Relaxed structures from a DFT study of interstitial F in amorphous Ga-Zn oxide (Ga:Zn = 2:1)

They can include metastable forms and reference structures, such as a clean host or a free molecule. Learned potentials proposed many of the starting structures, and made any amorphous part.

A periodic cell (FGa48O96Zn24, charge -1), relaxed in r2SCAN:
169
Lattice="12.7882 0 0 0 12.7882 0 0 0 12.7882" pbc="T T T"
O 8.859 6.284 0.119
O 12.487 1.567 0.152
Ga 5.689 3.526 0.232
Ga 2.328 7.702 0.188
O 5.979 5.381 0.34
O 7.088 2.394 0.598
O 1.004 6.449 0.606
Zn 5.138 9.124 0.553
O 11.15 11.94 0.608
Zn 7.132 7.012 0.665
O 3.718 0.759 0.805
Ga 0.025 12.73 0.956
Ga 11.928 3.14 1.139
O 4.072 7.527 1.096
O 10.902 9.083 1.246
Zn 2.026 4.741 1.261
O 1.545 9.066 1.263
Ga 4.309 11.868 1.337
O 7.991 0.122 1.373
O 5.787 10.765 1.501
Ga 7.567 11.101 1.523
Zn 9.962 0.304 1.615
Zn 12.55 8.169 1.597
Ga 9.624 5.809 1.689
O 0.807 3.453 1.923
O 10.907 4.548 1.907
O 10.508 2.096 1.958
O 5.009 3.341 1.982
Ga 7.002 1.458 2.216
Ga 3.997 1.833 2.313
O 7.462 7.878 2.346
O 8.3 4.692 2.403
Zn 9.299 8.787 2.566
O 5.419 0.63 2.727
Zn 6.428 4.626 2.664
O 2.681 5.706 2.806
Zn 2.483 9.562 2.845
O 3.239 11.484 2.783
O 0.407 12.633 2.771
Ga 9.523 3.358 2.866
Ga 4.095 6.878 2.857
O 10.068 7.038 2.957
O 8.445 10.476 2.977
O 5.602 6.104 3.437
O 0.196 7.394 3.401
O 7.941 2.333 3.522
O 10.234 12.498 3.482
O 2.754 1.996 3.631
O 3.876 8.556 3.611
Zn 0.909 3.037 3.782
Ga 1.855 12.07 3.844
Ga 11.873 0.084 4.101
Ga 1.412 6.148 4.057
Ga 7.028 7.317 4.055
Ga 11.341 7.351 4.215
O 1.351 10.315 4.196
Ga 8.898 11.578 4.365
Zn 5.53 12.433 4.396
O 12.32 1.82 4.496
O 11.054 9.16 4.561
O 7.46 12.727 4.631
O 9.876 3.645 4.731
O 0.447 4.732 4.749
F 8.47 8.465 4.794
O 7.652 5.856 5.107
Ga 12.641 9.952 5.134
Ga 8.185 1.532 5.197
Ga 4.528 9.024 5.245
O 5.171 10.787 5.277
Ga 3.111 1.673 5.447
O 2.591 6.649 5.378
O 1.969 0.171 5.477
Ga 9.306 5.266 5.476
O 5.919 7.872 5.485
O 12.275 11.763 5.547
O 4.858 1.109 5.643
Ga 11.043 2.438 5.621
O 10.955 6.169 5.578
O 9.81 1.106 5.967
Zn 9.84 9.251 6.126
O 9.349 11.112 6.058
O 2.571 3.144 6.342
Zn 3.053 5.005 6.272
Ga 12.383 5.119 6.418
O 0.146 8.682 6.43
Zn 6.257 6.194 6.516
O 7.394 2.414 6.674
O 3.486 9.026 6.794
O 11.797 3.404 6.943
Zn 1.869 7.59 6.934
Ga 5.529 11.146 7.038
Ga 0.772 12.681 6.999
Ga 5.895 1.377 7.147
O 4.815 5.103 7.173
Ga 10.357 12.276 7.217
O 9.048 5.011 7.313
O 1.219 5.527 7.379
O 11.918 0.703 7.459
O 9.267 8.005 7.49
O 6.603 12.505 7.584
O 6.183 9.641 7.827
O 1.079 11.047 7.823
O 3.902 11.647 7.805
Ga 8.401 3.42 7.974
O 11.057 10.635 7.965
O 1.933 0.981 8.137
Ga 12.617 9.533 8.062
Ga 2.712 10.198 8.067
Zn 2.025 2.931 8.211
O 11.616 5.838 8.188
Zn 4.875 8.246 8.218
Ga 7.681 8.638 8.207
Ga 9.921 6.437 8.291
O 6.644 7.1 8.361
O 4.795 1.736 8.568
Ga 11.743 2.26 8.552
O 3.474 7.023 8.739
O 1.471 8.681 8.659
Ga 3.531 0.377 8.803
O 9.833 2.554 8.793
O 9.323 12.5 8.793
Ga 4.294 5.381 8.91
Ga 0.393 5.289 9.018
O 7.175 3.796 9.237
O 0.305 3.436 9.315
O 11.485 8.583 9.299
Zn 7.403 11.888 9.296
O 3.062 4.097 9.42
O 8.362 9.897 9.446
Ga 10.257 9.995 9.585
Zn 7.161 5.692 9.718
O 3.694 9.652 9.685
Ga 9.198 1.191 9.876
O 9.04 6.306 9.925
Zn 6.048 2.398 9.98
Ga 2.584 8.063 10.057
O 11.978 1.302 10.19
O 7.348 0.967 10.309
O 5.346 5.549 10.428
O 0.889 6.25 10.459
O 3.668 12.52 10.517
Zn 12.551 8.111 10.743
Ga 4.509 10.893 10.833
O 6.34 10.93 10.766
O 11.006 10.86 11.038
Ga 3.259 3.508 11.145
Ga 0.166 2.441 11.243
O 1.998 2.216 11.313
O 9.429 8.817 11.443
Ga 7.649 9.641 11.391
Zn 11.225 12.749 11.41
O 4.939 2.808 11.512
Ga 9.709 7.026 11.491
O 3.482 7.397 11.532
O 1.4 8.778 11.459
O 9.649 1.065 11.636
O 11.479 6.941 11.916
Zn 2.638 0.539 11.98
Ga 0.023 5.699 12.024
O 12.316 3.97 12.147
Ga 4.599 6.059 12.07
O 6.508 8.383 12.171
Zn 7.854 1.023 12.257
O 3.26 4.745 12.517
Zn 1.786 10.348 12.501
O 3.837 10.604 12.605
O 1.247 12.101 12.568
Ga 10.353 10.201 12.684
O 8.48 10.661 12.786

A periodic cell (FGa48O96Zn24, charge -1), relaxed in HSE06:
169
Lattice="12.7882 0 0 0 12.7882 0 0 0 12.7882" pbc="T T T"
O 8.475 10.664 0.007
O 8.855 6.28 0.116
O 12.486 1.563 0.151
Ga 5.692 3.535 0.241
Ga 2.324 7.695 0.19
O 5.959 5.388 0.317
Zn 5.135 9.13 0.546
O 7.085 2.399 0.601
O 1.009 6.435 0.588
O 11.154 11.947 0.612
Zn 7.123 7.005 0.656
O 3.728 0.757 0.813
Ga 0.027 12.73 0.96
Ga 11.92 3.136 1.133
O 4.046 7.566 1.116
O 10.897 9.104 1.246
Zn 2.018 4.752 1.264
O 1.538 9.062 1.259
Ga 4.304 11.865 1.339
O 7.992 0.127 1.375
O 5.787 10.777 1.497
Ga 7.564 11.11 1.528
Zn 9.964 0.3 1.632
Zn 12.545 8.202 1.617
Ga 9.607 5.801 1.687
O 0.792 3.458 1.916
O 10.883 4.536 1.889
O 10.508 2.095 1.962
O 5.025 3.332 1.991
Ga 7.002 1.46 2.212
Ga 4.009 1.827 2.32
O 7.466 7.865 2.344
O 8.293 4.684 2.405
Zn 9.289 8.786 2.55
O 5.427 0.632 2.735
Zn 6.426 4.6 2.724
O 2.677 5.716 2.811
Zn 2.487 9.56 2.841
O 3.23 11.484 2.778
O 0.408 12.639 2.773
Ga 9.523 3.356 2.859
Ga 4.089 6.888 2.856
O 10.077 7.038 2.933
O 8.441 10.483 2.98
O 5.597 6.111 3.425
O 0.185 7.383 3.401
O 7.936 2.331 3.521
O 10.245 12.492 3.492
O 2.767 2.013 3.629
O 3.859 8.548 3.636
Zn 0.901 3.038 3.772
Ga 1.846 12.057 3.843
Ga 7.027 7.31 4.048
Ga 11.88 0.083 4.106
Ga 1.406 6.152 4.058
Ga 11.329 7.339 4.206
O 1.331 10.31 4.172
Ga 8.905 11.579 4.367
Zn 5.546 12.438 4.41
O 12.316 1.819 4.498
O 11.067 9.14 4.579
O 7.474 12.727 4.64
O 9.87 3.639 4.725
O 0.449 4.734 4.748
F 8.475 8.449 4.792
O 7.649 5.844 5.094
Ga 12.643 9.949 5.14
Ga 8.19 1.534 5.194
Ga 4.538 9.027 5.249
O 5.176 10.787 5.285
Ga 3.111 1.672 5.439
O 2.568 6.646 5.386
O 1.971 0.171 5.465
Ga 9.301 5.254 5.472
O 5.924 7.872 5.473
O 12.296 11.761 5.541
O 4.854 1.109 5.647
Ga 11.04 2.438 5.616
O 10.948 6.153 5.563
O 9.811 1.111 5.965
Zn 9.835 9.245 6.122
O 9.37 11.114 6.054
O 2.576 3.139 6.337
Zn 3.046 5.002 6.262
Ga 12.378 5.113 6.411
Zn 6.256 6.199 6.509
O 0.163 8.709 6.45
O 7.394 2.405 6.672
O 3.504 9.029 6.802
O 11.786 3.404 6.937
Zn 1.865 7.596 6.944
Ga 5.531 11.136 7.045
Ga 0.779 12.681 6.997
Ga 5.897 1.368 7.144
O 4.804 5.117 7.168
Ga 10.358 12.279 7.225
O 9.035 5.006 7.306
O 1.199 5.526 7.382
O 11.923 0.702 7.454
O 9.27 8.005 7.5
O 6.597 12.499 7.582
O 6.2 9.638 7.824
O 1.096 11.059 7.833
O 3.91 11.641 7.814
Ga 8.399 3.412 7.968
O 11.068 10.654 7.978
O 1.946 0.978 8.126
Ga 12.633 9.559 8.075
Ga 2.721 10.195 8.071
Zn 2.022 2.929 8.204
O 11.598 5.836 8.18
Zn 4.886 8.244 8.219
Ga 7.689 8.637 8.22
Ga 9.904 6.426 8.287
O 6.651 7.102 8.356
Ga 11.739 2.255 8.548
O 4.806 1.721 8.568
O 1.49 8.698 8.671
Ga 3.535 0.373 8.8
O 9.83 2.55 8.783
O 3.478 7.029 8.752
O 9.32 12.511 8.791
Ga 4.278 5.379 8.9
Ga 0.366 5.28 9.01
O 7.183 3.788 9.232
O 0.298 3.431 9.3
O 11.512 8.621 9.311
Zn 7.407 11.896 9.296
O 3.071 4.082 9.419
O 8.376 9.888 9.457
Ga 10.268 10.009 9.587
Zn 7.163 5.683 9.706
O 3.712 9.661 9.692
Ga 9.195 1.199 9.873
O 9.041 6.312 9.926
Zn 6.046 2.397 9.983
Ga 2.613 8.086 10.066
O 11.977 1.306 10.186
O 7.354 0.974 10.312
O 5.341 5.541 10.402
O 0.858 6.226 10.455
O 3.671 12.523 10.514
Zn 12.573 8.077 10.731
Ga 4.52 10.907 10.834
O 6.347 10.931 10.761
O 10.98 10.877 11.047
Ga 3.258 3.495 11.143
Ga 0.162 2.435 11.244
O 1.992 2.213 11.314
Ga 7.654 9.647 11.399
Zn 11.219 12.764 11.422
O 4.944 2.821 11.519
Ga 9.706 7.029 11.495
O 3.487 7.386 11.541
O 1.417 8.768 11.459
O 9.423 8.817 11.461
O 9.652 1.09 11.626
O 11.473 6.936 11.91
Zn 2.638 0.535 11.986
Ga 0.006 5.69 12.025
Ga 4.588 6.028 12.033
O 12.309 3.961 12.143
O 6.513 8.397 12.176
Zn 7.865 1.043 12.259
O 3.255 4.731 12.509
Zn 1.794 10.344 12.502
O 3.844 10.617 12.6
O 1.251 12.097 12.583
Ga 10.343 10.21 12.684
